Relaxed structures: Y2CoAl4Ge2

The outermost plane of Y on both faces of a (001) film of Y2CoAl4Ge2 was replaced by Sc, La or Gd. The film has 9 atoms in its cell. They relaxed, at the in-plane lattice that an earlier step gave it.

A (001) film of Y2CoAl4Ge2, about 10 Å thick (on the ordered crystal's own axes), relaxed in PBEsol (VASP):
9
Lattice="4.0843 0 0 0 4.0843 0 0 0 20.1581" pbc="T T F"
Y 2.042 2.042 6.633
Ge 0 0 6.827
Al 2.042 0 8.805
Al 0 2.042 8.805
Co 2.042 2.042 10.079
Al 2.042 0 11.353
Al 0 2.042 11.353
Ge 0 0 13.331
Y 2.042 2.042 13.525

A (001) film of Y2CoAl4Ge2, about 10 Å thick (on the ordered crystal's own axes), relaxed in BEEF-vdW (VASP):
9
Lattice="4.0843 0 0 0 4.0843 0 0 0 20.1581" pbc="T T F"
Y 2.042 2.042 6.589
Ge 0 0 6.752
Al 2.042 0 8.788
Al 0 2.042 8.788
Co 2.042 2.042 10.079
Al 2.042 0 11.37
Al 0 2.042 11.37
Ge 0 0 13.406
Y 2.042 2.042 13.569

A (001) film of Y2CoAl4Ge2, about 10 Å thick (on the ordered crystal's own axes), with Sc for the outermost Y, relaxed in PBEsol (VASP):
9
Lattice="4.0843 0 0 0 4.0843 0 0 0 19.8924" pbc="T T F"
Ge 0 0 6.68
Sc 2.042 2.042 6.679
Al 2.042 0 8.664
Al 0 2.042 8.664
Co 2.042 2.042 9.946
Al 2.042 0 11.229
Al 0 2.042 11.229
Ge 0 0 13.212
Sc 2.042 2.042 13.213

A (001) film of Y2CoAl4Ge2, about 10 Å thick (on the ordered crystal's own axes), with Sc for the outermost Y, relaxed in BEEF-vdW (VASP):
9
Lattice="4.0843 0 0 0 4.0843 0 0 0 19.8924" pbc="T T F"
Ge 0 0 6.599
Sc 2.042 2.042 6.642
Al 2.042 0 8.646
Al 0 2.042 8.646
Co 2.042 2.042 9.946
Al 2.042 0 11.246
Al 0 2.042 11.246
Ge 0 0 13.294
Sc 2.042 2.042 13.251

A (001) film of Y2CoAl4Ge2, about 10 Å thick (on the ordered crystal's own axes), with La for the outermost Y, relaxed in PBEsol (VASP):
9
Lattice="4.0843 0 0 0 4.0843 0 0 0 19.8924" pbc="T T F"
La 2.042 2.042 6.259
Ge 0 0 6.867
Al 2.042 0 8.675
Al 0 2.042 8.675
Co 2.042 2.042 9.946
Al 2.042 0 11.217
Al 0 2.042 11.217
Ge 0 0 13.026
La 2.042 2.042 13.634

A (001) film of Y2CoAl4Ge2, about 10 Å thick (on the ordered crystal's own axes), with La for the outermost Y, relaxed in BEEF-vdW (VASP):
9
Lattice="4.0843 0 0 0 4.0843 0 0 0 19.8924" pbc="T T F"
La 2.042 2.042 6.159
Ge 0 0 6.838
Al 2.042 0 8.659
Al 0 2.042 8.659
Co 2.042 2.042 9.946
Al 2.042 0 11.233
Al 0 2.042 11.233
Ge 0 0 13.055
La 2.042 2.042 13.733
